Relaxed structures from a DFT study of HNMe2 adsorbed on Si0.5Ge0.5(100), with OH on each dimer's Si and H on its Ge, on alternate sides of the row

They can include metastable forms and reference structures, such as a clean host or a free molecule. Learned potentials proposed many of the starting structures, and made any amorphous part.

A slab (C2Ge28H31NO4Si28), relaxed in r2SCAN+rVV10 with the first 32 atoms held:
94
Lattice="11.0667 0 0 0 11.0667 0 0 0 32" pbc="T T F"
H 3.598 0.842 5.015
H 9.121 0.841 5.006
H 4.704 1.916 5.021
H 10.257 1.954 5.036
H 0.807 3.582 5.037
H 6.372 3.599 5.017
H 1.93 4.685 5.029
H 7.483 4.721 5.046
H 9.133 6.326 5.044
H 3.584 6.371 5
H 4.724 7.489 5.036
H 10.237 7.505 5.044
H 0.831 9.102 5.049
H 6.342 9.119 5.042
H 1.928 10.234 5.017
H 7.467 10.225 5.018
Ge 2.767 0 5.959
Ge 8.3 0 5.959
Si 0 2.767 5.959
Ge 5.533 2.767 5.959
Ge 2.767 5.533 5.959
Si 8.3 5.533 5.959
Si 0 8.3 5.959
Si 5.533 8.3 5.959
Si 1.383 1.383 7.343
Ge 6.917 1.383 7.343
Si 4.15 4.15 7.343
Ge 9.683 4.15 7.343
Si 1.383 6.917 7.343
Si 6.917 6.917 7.343
Ge 4.15 9.683 7.343
Ge 9.683 9.683 7.343
Si 2.724 2.81 8.674
Si 0.048 5.518 8.703
Ge 5.538 5.527 8.722
Ge 2.757 8.272 8.742
Si 8.257 8.305 8.688
Si 5.546 11.053 8.715
Ge 0 0.041 8.759
Ge 8.332 2.739 8.787
Ge 4.122 1.397 9.991
Ge 9.66 6.902 9.991
Si 1.369 4.136 10.129
Si 6.934 4.156 10.071
Si 1.398 9.694 10.055
Si 9.717 1.395 10.222
Ge 4.165 6.909 10.219
Ge 6.901 9.668 10.163
Si 2.769 11.059 11.348
Ge 5.529 2.785 11.396
Si 8.276 5.544 11.366
Ge 11.054 8.323 11.372
Si 0.037 2.77 11.56
Ge 2.74 5.481 11.622
Si 5.542 8.296 11.63
Ge 8.336 11.059 11.625
Si 1.454 1.3 12.799
Ge 9.644 4.232 12.844
Si 4.08 9.759 12.816
Ge 6.836 1.424 12.944
Si 6.978 6.836 12.853
Ge 1.299 6.978 12.93
Si 9.762 9.612 12.908
Ge 4.237 4.102 12.997
Si 4.993 0.421 14.103
Ge 3.261 2.168 14.135
Si 10.542 6.043 14.135
Ge 8.802 7.774 14.106
Ge 2.236 8.908 14.093
Si 0.475 10.626 14.055
Ge 7.782 3.323 14.15
Si 6.084 5.096 14.2
H 8.404 8.134 15.546
O 0.017 0.01 15.588
H 2.818 2.461 15.585
H 8.215 2.973 15.592
H 2.602 8.613 15.558
O 5.338 10.88 15.622
O 11.006 5.629 15.675
O 5.832 5.481 15.756
H 0.62 0.605 16.043
H 5.553 6.431 16.051
H 5.839 0.395 16.202
H 10.345 5.174 16.204
H 4.694 8.465 16.168
N 5.042 7.74 16.789
H 3.176 6.784 16.91
H 6.832 8.801 17.006
C 3.936 7.193 17.576
C 6.087 8.314 17.633
H 4.318 6.38 18.196
H 6.574 7.513 18.194
H 3.473 7.944 18.227
H 5.688 9.046 18.346

A slab (C2Ge28H31NO4Si28), relaxed in r2SCAN+rVV10 with the first 32 atoms held:
94
Lattice="11.0667 0 0 0 11.0667 0 0 0 32" pbc="T T F"
H 3.598 0.842 5.015
H 9.121 0.841 5.006
H 4.704 1.916 5.021
H 10.257 1.954 5.036
H 0.807 3.582 5.037
H 6.372 3.599 5.017
H 1.93 4.685 5.029
H 7.483 4.721 5.046
H 9.133 6.326 5.044
H 3.584 6.371 5
H 4.724 7.489 5.036
H 10.237 7.505 5.044
H 0.831 9.102 5.049
H 6.342 9.119 5.042
H 1.928 10.234 5.017
H 7.467 10.225 5.018
Ge 2.767 0 5.959
Ge 8.3 0 5.959
Si 0 2.767 5.959
Ge 5.533 2.767 5.959
Ge 2.767 5.533 5.959
Si 8.3 5.533 5.959
Si 0 8.3 5.959
Si 5.533 8.3 5.959
Si 1.383 1.383 7.343
Ge 6.917 1.383 7.343
Si 4.15 4.15 7.343
Ge 9.683 4.15 7.343
Si 1.383 6.917 7.343
Si 6.917 6.917 7.343
Ge 4.15 9.683 7.343
Ge 9.683 9.683 7.343
Si 2.723 2.81 8.673
Si 0.045 5.519 8.703
Ge 5.539 5.528 8.723
Ge 2.757 8.273 8.742
Si 8.257 8.304 8.689
Si 5.547 11.05 8.714
Ge 0.001 0.042 8.759
Ge 8.331 2.74 8.788
Ge 4.12 1.393 9.986
Ge 9.657 6.902 9.995
Si 1.367 4.136 10.127
Si 6.937 4.16 10.071
Si 1.399 9.696 10.056
Si 9.717 1.396 10.222
Ge 4.169 6.913 10.219
Ge 6.901 9.665 10.165
Si 2.774 11.056 11.348
Ge 5.529 2.782 11.384
Si 8.276 5.545 11.376
Ge 11.049 8.329 11.371
Si 0.035 2.773 11.56
Ge 2.737 5.486 11.613
Si 5.546 8.293 11.639
Ge 8.336 11.058 11.623
Si 1.451 1.298 12.792
Si 4.09 9.764 12.823
Ge 6.837 1.429 12.934
Ge 9.65 4.236 12.855
Si 6.975 6.828 12.87
Ge 1.301 6.986 12.924
Si 9.755 9.609 12.915
Ge 4.229 4.096 12.977
Si 5.005 0.429 14.108
Ge 3.261 2.16 14.12
Si 10.549 6.056 14.137
Ge 8.792 7.776 14.127
Ge 2.239 8.919 14.088
Si 0.471 10.627 14.052
Ge 7.784 3.323 14.151
Si 6.065 5.074 14.196
O 0.022 0.011 15.588
H 2.817 2.447 15.572
H 8.207 2.961 15.592
H 8.39 8.144 15.564
H 2.604 8.638 15.557
O 5.361 10.938 15.634
O 5.763 5.431 15.749
O 11.062 5.655 15.672
H 4.823 5.74 16.049
H 0.644 0.578 16.052
H 2.821 6.621 16.093
H 5.966 0.409 16.151
H 10.396 5.275 16.251
N 3.503 6.244 16.744
H 2.451 4.438 16.806
H 4.423 8.113 16.997
C 2.889 5.154 17.499
C 3.994 7.319 17.607
H 3.66 4.65 18.085
H 2.106 5.51 18.179
H 4.781 6.918 18.248
H 3.205 7.74 18.241

A slab (C2Ge28H31NO4Si28), relaxed in r2SCAN+rVV10 with the first 32 atoms held:
94
Lattice="11.0667 0 0 0 11.0667 0 0 0 32" pbc="T T F"
H 3.598 0.842 5.015
H 9.121 0.841 5.006
H 4.704 1.916 5.021
H 10.257 1.954 5.036
H 0.807 3.582 5.037
H 6.372 3.599 5.017
H 1.93 4.685 5.029
H 7.483 4.721 5.046
H 9.133 6.326 5.044
H 3.584 6.371 5
H 4.724 7.489 5.036
H 10.237 7.505 5.044
H 0.831 9.102 5.049
H 6.342 9.119 5.042
H 1.928 10.234 5.017
H 7.467 10.225 5.018
Ge 2.767 0 5.959
Ge 8.3 0 5.959
Si 0 2.767 5.959
Ge 5.533 2.767 5.959
Ge 2.767 5.533 5.959
Si 8.3 5.533 5.959
Si 0 8.3 5.959
Si 5.533 8.3 5.959
Si 1.383 1.383 7.343
Ge 6.917 1.383 7.343
Si 4.15 4.15 7.343
Ge 9.683 4.15 7.343
Si 1.383 6.917 7.343
Si 6.917 6.917 7.343
Ge 4.15 9.683 7.343
Ge 9.683 9.683 7.343
Si 2.723 2.809 8.674
Si 0.047 5.518 8.703
Ge 5.539 5.527 8.722
Ge 2.758 8.273 8.741
Si 8.257 8.304 8.688
Si 5.545 11.052 8.715
Ge 0 0.042 8.759
Ge 8.332 2.74 8.787
Ge 4.12 1.396 9.99
Ge 9.658 6.901 9.992
Si 1.369 4.136 10.13
Si 6.935 4.157 10.071
Si 1.398 9.696 10.053
Si 9.716 1.397 10.223
Ge 4.166 6.91 10.218
Ge 6.902 9.668 10.163
Si 2.769 11.057 11.349
Ge 5.528 2.784 11.392
Si 8.279 5.54 11.371
Ge 11.053 8.325 11.367
Si 0.036 2.771 11.563
Ge 2.74 5.484 11.618
Si 5.543 8.295 11.631
Ge 8.333 11.062 11.625
Si 1.455 1.301 12.801
Si 4.081 9.758 12.819
Ge 6.834 1.429 12.943
Ge 9.636 4.22 12.857
Si 6.979 6.834 12.855
Ge 1.289 6.972 12.924
Si 9.764 9.616 12.903
Ge 4.237 4.102 12.989
Si 4.993 0.424 14.102
Ge 3.262 2.171 14.133
Si 10.526 6.031 14.134
Ge 8.805 7.779 14.102
Ge 2.232 8.903 14.086
Si 0.475 10.627 14.055
Ge 7.776 3.319 14.167
Si 6.078 5.095 14.2
H 8.419 8.138 15.547
O 0.023 0 15.593
H 2.821 2.468 15.583
H 8.203 2.954 15.601
H 2.597 8.604 15.554
O 5.342 10.892 15.624
O 5.791 5.488 15.748
O 10.866 5.507 15.673
H 0.547 0.696 16
H 5.568 6.447 16.038
H 5.84 0.413 16.199
H 4.731 8.518 16.178
H 0.032 6.185 16.312
N 5.088 7.789 16.789
H 3.237 6.818 16.934
H 6.876 8.857 16.988
C 3.994 7.243 17.592
C 6.144 8.36 17.622
H 4.387 6.44 18.218
H 6.644 7.557 18.168
H 3.529 7.998 18.239
H 5.754 9.084 18.349
